Relaxed structures from a DFT study of cyclo[CCCH2CHCHCHCHCH] adsorbed on Al/Ir-terminated IrAl(110)

They can include metastable forms and reference structures, such as a clean host or a free molecule. Learned potentials proposed many of the starting structures, and made any amorphous part.

A slab (Al32C8H7Ir32), relaxed in rev-vdW-DF2 with the first 32 atoms held:
79
Lattice="10.4141 0 0 -3.4714 9.8185 0 0 0 22.5" pbc="T T F"
Ir 0.868 1.227 6
Al 3.471 1.227 6
Ir 6.075 1.227 6
Al 8.678 1.227 6
Al 0 3.682 6
Ir 2.603 3.682 6
Al 5.207 3.682 6
Ir 7.81 3.682 6
Ir -0.868 6.136 6
Al 1.736 6.136 6
Ir 4.339 6.136 6
Al 6.943 6.136 6
Al -1.736 8.591 6
Ir 0.868 8.591 6
Al 3.471 8.591 6
Ir 6.075 8.591 6
Al 0 0 8.126
Ir 2.603 0 8.126
Al 5.207 0 8.126
Ir 7.81 0 8.126
Ir -0.868 2.455 8.126
Al 1.736 2.455 8.126
Ir 4.339 2.455 8.126
Al 6.943 2.455 8.126
Al -1.736 4.909 8.126
Ir 0.868 4.909 8.126
Al 3.471 4.909 8.126
Ir 6.075 4.909 8.126
Ir -2.603 7.364 8.126
Al 0 7.364 8.126
Ir 2.603 7.364 8.126
Al 5.207 7.364 8.126
Ir 0.849 1.223 10.208
Ir 6.056 1.256 10.219
Ir 2.591 3.7 10.214
Ir 7.836 3.66 10.206
Ir -0.822 6.107 10.241
Ir 4.341 6.145 10.188
Ir 0.839 8.591 10.216
Ir 6.072 8.592 10.196
Al 3.478 1.218 10.281
Al 8.658 1.214 10.29
Al -0.001 3.69 10.297
Al 5.221 3.694 10.282
Al 6.949 6.137 10.265
Al 1.741 6.153 10.299
Al -1.741 8.578 10.284
Al 3.461 8.603 10.26
Al 1.695 2.437 12.272
Ir 4.338 2.409 12.344
Ir 6.082 4.937 12.284
Ir 2.636 7.391 12.287
Ir 7.798 7.362 12.286
Ir 4.329 9.786 12.29
Ir -0.872 2.484 12.376
Al 8.631 4.943 12.428
Al 3.516 4.954 12.39
Ir -0.781 9.811 12.358
Al 6.923 2.453 12.504
Ir 0.874 4.875 12.48
Al 0.012 7.369 12.516
Al 1.778 9.803 12.538
Al 6.918 9.788 12.478
Al 5.221 7.367 12.579
C 2.305 1.217 14.032
C 3.002 2.402 13.987
C -0.425 2.74 14.535
C 0.234 4.091 14.546
C 1.614 4.469 14.595
H 8.978 2.888 14.936
H -0.452 4.865 14.91
C 1.287 0.847 15.003
C 2.76 3.522 14.976
H 1.772 5.477 14.992
H 3.682 4.114 15.094
C 0.112 1.511 15.18
H -2.049 9.705 15.51
H 9.797 1.021 15.838
H 2.515 3.095 15.967

A slab (Al32C8H7Ir32), relaxed in rev-vdW-DF2 with the first 32 atoms held:
79
Lattice="10.4141 0 0 -3.4714 9.8185 0 0 0 22.5" pbc="T T F"
Ir 0.868 1.227 6
Al 3.471 1.227 6
Ir 6.075 1.227 6
Al 8.678 1.227 6
Al 0 3.682 6
Ir 2.603 3.682 6
Al 5.207 3.682 6
Ir 7.81 3.682 6
Ir -0.868 6.136 6
Al 1.736 6.136 6
Ir 4.339 6.136 6
Al 6.943 6.136 6
Al -1.736 8.591 6
Ir 0.868 8.591 6
Al 3.471 8.591 6
Ir 6.075 8.591 6
Al 0 0 8.126
Ir 2.603 0 8.126
Al 5.207 0 8.126
Ir 7.81 0 8.126
Ir -0.868 2.455 8.126
Al 1.736 2.455 8.126
Ir 4.339 2.455 8.126
Al 6.943 2.455 8.126
Al -1.736 4.909 8.126
Ir 0.868 4.909 8.126
Al 3.471 4.909 8.126
Ir 6.075 4.909 8.126
Ir -2.603 7.364 8.126
Al 0 7.364 8.126
Ir 2.603 7.364 8.126
Al 5.207 7.364 8.126
Ir 0.877 1.235 10.195
Ir 6.111 1.214 10.223
Ir 2.591 3.665 10.182
Ir 7.757 3.722 10.247
Ir 4.314 6.107 10.21
Ir 6.12 8.596 10.19
Al 3.488 1.212 10.258
Al 8.69 1.253 10.27
Al 5.195 3.645 10.28
Al -0.014 3.693 10.254
Al 1.711 6.119 10.291
Al 6.932 6.134 10.277
Ir -0.914 6.182 10.252
Ir 0.926 8.547 10.271
Al -1.701 8.623 10.292
Al 3.474 8.598 10.289
Al 5.168 7.395 12.165
Ir 2.65 0.033 12.298
Ir 7.823 0.042 12.319
Ir 4.318 2.41 12.284
Ir -0.847 2.494 12.275
Al 3.402 4.803 12.329
Ir 0.835 4.884 12.281
Ir 6.06 4.938 12.448
Ir 7.76 7.366 12.401
Al 5.223 0.015 12.545
Al 0.083 0.132 12.459
Al 6.938 2.454 12.511
Al -1.707 4.889 12.47
Al -0.001 7.367 12.521
Ir 2.668 7.355 12.509
Al 1.735 2.458 12.623
C 6.425 8.098 13.845
C 5.252 8.821 13.894
C 4.912 5.425 14.346
C 3.599 6.216 14.349
C 6.328 5.693 14.538
C 7.047 6.989 14.496
H 2.802 5.522 14.647
C 3.253 7.572 14.67
H 4.674 4.436 14.757
H 6.837 4.933 15.141
C 4.317 8.591 15.064
H 7.825 7.147 15.247
H 2.316 7.673 15.228
H 3.833 9.536 15.347
H 4.868 8.208 15.946

A slab (Al32C8H7Ir32), relaxed in rev-vdW-DF2 with the first 32 atoms held:
79
Lattice="10.4141 0 0 -3.4714 9.8185 0 0 0 22.5" pbc="T T F"
Ir 0.868 1.227 6
Al 3.471 1.227 6
Ir 6.075 1.227 6
Al 8.678 1.227 6
Al 0 3.682 6
Ir 2.603 3.682 6
Al 5.207 3.682 6
Ir 7.81 3.682 6
Ir -0.868 6.136 6
Al 1.736 6.136 6
Ir 4.339 6.136 6
Al 6.943 6.136 6
Al -1.736 8.591 6
Ir 0.868 8.591 6
Al 3.471 8.591 6
Ir 6.075 8.591 6
Al 0 0 8.126
Ir 2.603 0 8.126
Al 5.207 0 8.126
Ir 7.81 0 8.126
Ir -0.868 2.455 8.126
Al 1.736 2.455 8.126
Ir 4.339 2.455 8.126
Al 6.943 2.455 8.126
Al -1.736 4.909 8.126
Ir 0.868 4.909 8.126
Al 3.471 4.909 8.126
Ir 6.075 4.909 8.126
Ir -2.603 7.364 8.126
Al 0 7.364 8.126
Ir 2.603 7.364 8.126
Al 5.207 7.364 8.126
Ir 0.874 1.231 10.196
Ir 6.104 1.212 10.227
Ir 2.592 3.666 10.185
Ir 7.771 3.706 10.226
Ir 4.303 6.131 10.195
Ir -0.895 6.171 10.23
Ir 6.084 8.607 10.192
Al 3.486 1.217 10.257
Al 8.693 1.263 10.257
Al -0.019 3.692 10.252
Al 5.208 3.669 10.302
Al 1.712 6.12 10.293
Al 6.941 6.13 10.293
Al -1.721 8.604 10.291
Ir 0.916 8.555 10.254
Al 3.472 8.598 10.295
Al 5.179 7.358 12.224
Ir 2.638 0.029 12.284
Ir 7.866 0.073 12.296
Ir 4.316 2.409 12.289
Ir -0.85 2.497 12.274
Al 3.427 4.801 12.337
Ir 0.821 4.874 12.275
Ir 7.787 7.388 12.341
Ir 6.07 4.943 12.382
Ir 2.649 7.318 12.44
Al 0.097 0.104 12.511
Al 6.934 2.501 12.514
Al 8.659 4.915 12.544
Al -0.023 7.355 12.507
Al 1.753 9.813 12.494
Al 1.73 2.453 12.595
C 6.433 7.911 13.889
C 5.463 8.918 13.859
C 5.246 5.809 14.325
C 3.759 6.198 14.266
H 3.166 5.273 14.424
C 2.97 7.318 14.727
H 5.274 4.878 14.911
C 6.233 6.833 14.946
C 4.56 9.268 14.956
H 1.995 7.012 15.116
H 7.171 6.314 15.179
C 3.456 8.559 15.318
H 8.254 0.389 15.472
H 5.814 7.255 15.877
H 2.801 8.994 16.078

A slab (Al32C8H7Ir32), relaxed in rev-vdW-DF2 with the first 32 atoms held:
79
Lattice="10.4141 0 0 -3.4714 9.8185 0 0 0 22.5" pbc="T T F"
Ir 0.868 1.227 6
Al 3.471 1.227 6
Ir 6.075 1.227 6
Al 8.678 1.227 6
Al 0 3.682 6
Ir 2.603 3.682 6
Al 5.207 3.682 6
Ir 7.81 3.682 6
Ir -0.868 6.136 6
Al 1.736 6.136 6
Ir 4.339 6.136 6
Al 6.943 6.136 6
Al -1.736 8.591 6
Ir 0.868 8.591 6
Al 3.471 8.591 6
Ir 6.075 8.591 6
Al 0 0 8.126
Ir 2.603 0 8.126
Al 5.207 0 8.126
Ir 7.81 0 8.126
Ir -0.868 2.455 8.126
Al 1.736 2.455 8.126
Ir 4.339 2.455 8.126
Al 6.943 2.455 8.126
Al -1.736 4.909 8.126
Ir 0.868 4.909 8.126
Al 3.471 4.909 8.126
Ir 6.075 4.909 8.126
Ir -2.603 7.364 8.126
Al 0 7.364 8.126
Ir 2.603 7.364 8.126
Al 5.207 7.364 8.126
Ir 0.872 1.233 10.196
Ir 6.106 1.215 10.22
Ir 2.59 3.668 10.185
Ir 7.775 3.706 10.224
Ir 4.301 6.133 10.202
Ir -0.894 6.169 10.234
Ir 6.086 8.6 10.191
Al 3.487 1.216 10.26
Al 8.69 1.255 10.267
Al -0.019 3.693 10.251
Al 5.206 3.667 10.288
Al 1.712 6.122 10.294
Al 6.945 6.132 10.3
Al -1.716 8.61 10.275
Ir 0.922 8.552 10.26
Al 3.474 8.592 10.29
Al 5.234 7.321 12.241
Ir 2.63 0.026 12.282
Ir 7.841 0.026 12.294
Ir 4.311 2.423 12.28
Ir -0.848 2.495 12.275
Al 3.406 4.83 12.336
Ir 0.817 4.879 12.279
Ir -2.592 7.433 12.327
Ir 6.043 4.898 12.365
Al 5.215 0.018 12.509
Al 0.062 0.11 12.519
Al 6.944 2.46 12.515
Al 8.643 4.921 12.524
Al 0.01 7.362 12.522
Ir 2.672 7.364 12.474
Al 1.733 2.449 12.588
C 6.49 8.087 13.901
C 5.288 8.807 13.871
C 5.048 5.536 14.36
C 3.659 6.229 14.351
H 2.874 5.513 14.633
C 3.266 7.576 14.648
H 4.82 4.524 14.72
C 6.823 7.225 15.036
C 4.289 8.652 15.007
C 6.144 6.069 15.22
H 2.321 7.667 15.192
H 3.767 9.602 15.181
H 7.672 7.49 15.671
H 4.792 8.354 15.946
H 6.474 5.392 16.016

A slab (Al32C8H7Ir32), relaxed in rev-vdW-DF2 with the first 32 atoms held:
79
Lattice="10.4141 0 0 -3.4714 9.8185 0 0 0 22.5" pbc="T T F"
Ir 0.868 1.227 6
Al 3.471 1.227 6
Ir 6.075 1.227 6
Al 8.678 1.227 6
Al 0 3.682 6
Ir 2.603 3.682 6
Al 5.207 3.682 6
Ir 7.81 3.682 6
Ir -0.868 6.136 6
Al 1.736 6.136 6
Ir 4.339 6.136 6
Al 6.943 6.136 6
Al -1.736 8.591 6
Ir 0.868 8.591 6
Al 3.471 8.591 6
Ir 6.075 8.591 6
Al 0 0 8.126
Ir 2.603 0 8.126
Al 5.207 0 8.126
Ir 7.81 0 8.126
Ir -0.868 2.455 8.126
Al 1.736 2.455 8.126
Ir 4.339 2.455 8.126
Al 6.943 2.455 8.126
Al -1.736 4.909 8.126
Ir 0.868 4.909 8.126
Al 3.471 4.909 8.126
Ir 6.075 4.909 8.126
Ir -2.603 7.364 8.126
Al 0 7.364 8.126
Ir 2.603 7.364 8.126
Al 5.207 7.364 8.126
Ir 0.904 1.212 10.221
Ir 6.083 1.23 10.196
Ir 2.579 3.697 10.205
Ir 7.81 3.681 10.202
Ir -0.885 6.099 10.203
Ir 4.3 6.173 10.25
Ir 0.898 8.583 10.209
Ir 6.1 8.563 10.222
Al 3.484 1.242 10.275
Al 8.691 1.221 10.257
Al -0.01 3.647 10.278
Al 5.208 3.691 10.261
Al 1.74 6.137 10.265
Al 6.931 6.129 10.3
Al -1.743 8.597 10.288
Al 3.492 8.612 10.294
Al -0.098 7.317 12.212
Ir 2.618 0.019 12.331
Ir 7.838 0.034 12.291
Ir 9.523 2.431 12.282
Ir 4.374 2.477 12.277
Ir 0.923 4.917 12.337
Ir 6.08 4.886 12.29
Ir 2.54 7.331 12.417
Ir -2.616 7.418 12.404
Al 0.001 0.028 12.519
Al 5.269 0.087 12.465
Al 1.744 2.449 12.495
Al 3.525 4.876 12.462
Al 5.188 7.373 12.504
Al 6.954 2.467 12.588
Al 8.668 4.875 12.573
C 1.16 7.991 13.868
C -0.009 8.724 13.901
C 1.014 5.518 14.478
C 1.728 6.839 14.487
C -1.98 7.31 14.564
C -0.391 5.242 14.857
C -1.599 5.921 14.874
H 1.654 4.764 14.955
H 7.451 7.502 15.013
C -0.989 8.412 15.015
H -0.49 4.19 15.154
H 7.97 5.301 15.2
H 2.521 6.963 15.232
H -1.558 9.32 15.265
H -0.453 8.077 15.923
